Relaxed structures from a DFT study of these cases:
- Mo(C6H6)2 adsorbed on a full inhibitor layer of acetylacetone (enol) (bound by Hacac → C5H7O2* + ½ H2; 2.7 per nm²) on bare W(110)
- the reaction [C5H7O2]* + Mo(C6H6)2 → [C5H7O2]Mo(C6H6)* + C6H6 at a full inhibitor layer of acetylacetone (enol) (bound by Hacac → C5H7O2* + ½ H2; 2.7 per nm²) on bare W(110)
- the reaction Mo(C6H6)2 → C12H11Mo* + H* (by C-H scission) at a full inhibitor layer of acetylacetone (enol) (bound by Hacac → C5H7O2* + ½ H2; 2.7 per nm²) on bare W(110)
- the reaction Mo(C6H6)2 → Mo(C6H6)* + C6H6* at a full inhibitor layer of acetylacetone (enol) (bound by Hacac → C5H7O2* + ½ H2; 2.7 per nm²) on bare W(110)
- Mo(C6H6)2 adsorbed on a full inhibitor layer of acetylacetone (enol) (bound by Hacac → C5H7O2* + ½ H2; 2.7 per nm²), less one molecule per cell, on bare W(110)
- the reaction Mo(C6H6)2 → C12H11Mo* + H* (by C-H scission) at a full inhibitor layer of acetylacetone (enol) (bound by Hacac → C5H7O2* + ½ H2; 2.7 per nm²), less one molecule per cell, on bare W(110)

They can include metastable forms and reference structures, such as a clean host or a free molecule. Learned potentials proposed many of the starting structures, and made any amorphous part.

A slab (C27H33MoO6W84), relaxed in r2SCAN+rVV10 with the first 42 atoms held:
151
Lattice="12.9382 0 0 -5.9863 11.47 0 0 0 27.5" pbc="T T F"
W 3.862 0.273 6
W 11.586 0.819 6
W 6.373 1.365 6
W 1.159 1.912 6
W 8.883 2.458 6
W 3.669 3.004 6
W -1.545 3.55 6
W 6.179 4.096 6
W 0.965 4.643 6
W 8.69 5.189 6
W 3.476 5.735 6
W -1.738 6.281 6
W 5.986 6.827 6
W 0.772 7.374 6
W 8.497 7.92 6
W 3.283 8.466 6
W -1.931 9.012 6
W 5.793 9.558 6
W 0.579 10.104 6
W -4.635 10.651 6
W 3.09 11.197 6
W 0 0 8.235
W 7.724 0.546 8.235
W 2.51 1.092 8.235
W 10.235 1.639 8.235
W 5.021 2.185 8.235
W -0.193 2.731 8.235
W 7.531 3.277 8.235
W 2.317 3.823 8.235
W 10.042 4.37 8.235
W 4.828 4.916 8.235
W -0.386 5.462 8.235
W 7.338 6.008 8.235
W 2.124 6.554 8.235
W -3.09 7.101 8.235
W 4.635 7.647 8.235
W -0.579 8.193 8.235
W 7.145 8.739 8.235
W 1.931 9.285 8.235
W -3.283 9.832 8.235
W 4.441 10.378 8.235
W -0.772 10.924 8.235
W 6.183 4.066 10.431
W 8.668 5.197 10.427
W -1.76 6.269 10.445
W 5.998 6.82 10.447
W 3.844 0.281 10.467
W 11.579 0.824 10.478
W 6.382 1.346 10.491
W 1.147 1.889 10.488
W 8.87 2.457 10.471
W 3.649 3.009 10.456
W -1.546 3.528 10.501
W 0.964 4.644 10.479
W 3.483 5.734 10.481
W 0.765 7.379 10.457
W 8.505 7.942 10.504
W 3.276 8.443 10.487
W -1.917 9.005 10.451
W 5.772 9.56 10.48
W 0.609 10.112 10.459
W -4.648 10.635 10.534
W 3.1 11.189 10.494
W -0.594 8.101 12.533
W 2.531 1.071 12.646
W 7.523 3.28 12.633
W 2.278 3.812 12.634
W 9.978 4.404 12.62
W 4.91 4.921 12.647
W 7.34 5.983 12.57
W -0.772 10.861 12.647
W 7.797 0.612 12.725
W 10.212 1.586 12.733
W 4.997 2.145 12.681
W -0.118 2.788 12.707
W -0.421 5.441 12.654
W 2.029 6.586 12.694
W -3.139 7.109 12.677
W 4.683 7.589 12.7
W 7.06 8.724 12.738
W -3.14 9.813 12.687
W 4.363 10.282 12.653
W 1.893 9.276 12.789
W 6.894 11.42 12.812
H 4.06 3.495 13.599
O 1.023 10.745 14.139
O 12.009 1.58 14.161
O 7.371 2 14.327
O -3.49 8.522 14.295
O -3.387 11.22 14.272
O -0.437 4.237 14.355
C 2.624 5.367 14.423
C 4.045 5.9 14.381
C 10.28 3.229 14.566
C -1.81 4.436 14.616
C 5.999 2.057 14.697
H 2.502 4.278 14.729
C 8.084 8.611 14.692
C 7.5 9.976 14.717
C -0.275 10.892 14.731
C -4.746 11.283 14.661
C 5.271 0.803 14.763
C 10.731 1.84 14.793
Mo 3.344 8.097 14.804
H 9.352 3.366 15.119
H 0.737 6.297 15.201
H 4.32 0.89 15.28
C 1.819 6.305 15.254
H 6.642 10.004 15.377
H -0.219 8.925 15.536
H 4.687 10.042 15.475
H 1.416 1.72 15.648
H 6.219 4.002 15.559
C 4.618 6.346 15.624
H -1.603 6.364 15.564
H 8.02 6.685 15.629
H 5.691 6.393 15.733
C 5.794 3.031 15.825
C -2.013 5.372 15.778
C -0.622 9.91 15.798
H 2.259 10.319 15.843
C 1.142 0.687 15.885
C 7.844 7.735 15.884
H -1.707 9.825 15.867
H 4.73 3.172 16.028
H 9.863 5.487 15.989
C 10.612 1.375 16.203
H 6.823 7.838 16.24
H 11.054 0.399 16.349
H 0.142 0.69 16.308
C 4.262 9.781 16.449
H 9.558 1.314 16.48
C 2.382 6.788 16.465
H 1.839 0.303 16.641
H 6.281 2.667 16.738
H -1.516 4.97 16.671
C 3.771 6.715 16.687
H 8.531 8.014 16.695
C 2.883 9.949 16.65
H -0.23 10.209 16.777
H 11.108 2.084 16.878
H 1.737 7.222 17.219
H 6.175 9.463 17.404
C 5.103 9.527 17.546
H 4.184 7.063 17.624
C 2.358 9.78 17.939
H 1.295 9.897 18.105
C 4.575 9.404 18.814
C 3.189 9.508 19.009
H 5.23 9.232 19.66
H 2.774 9.408 20.004
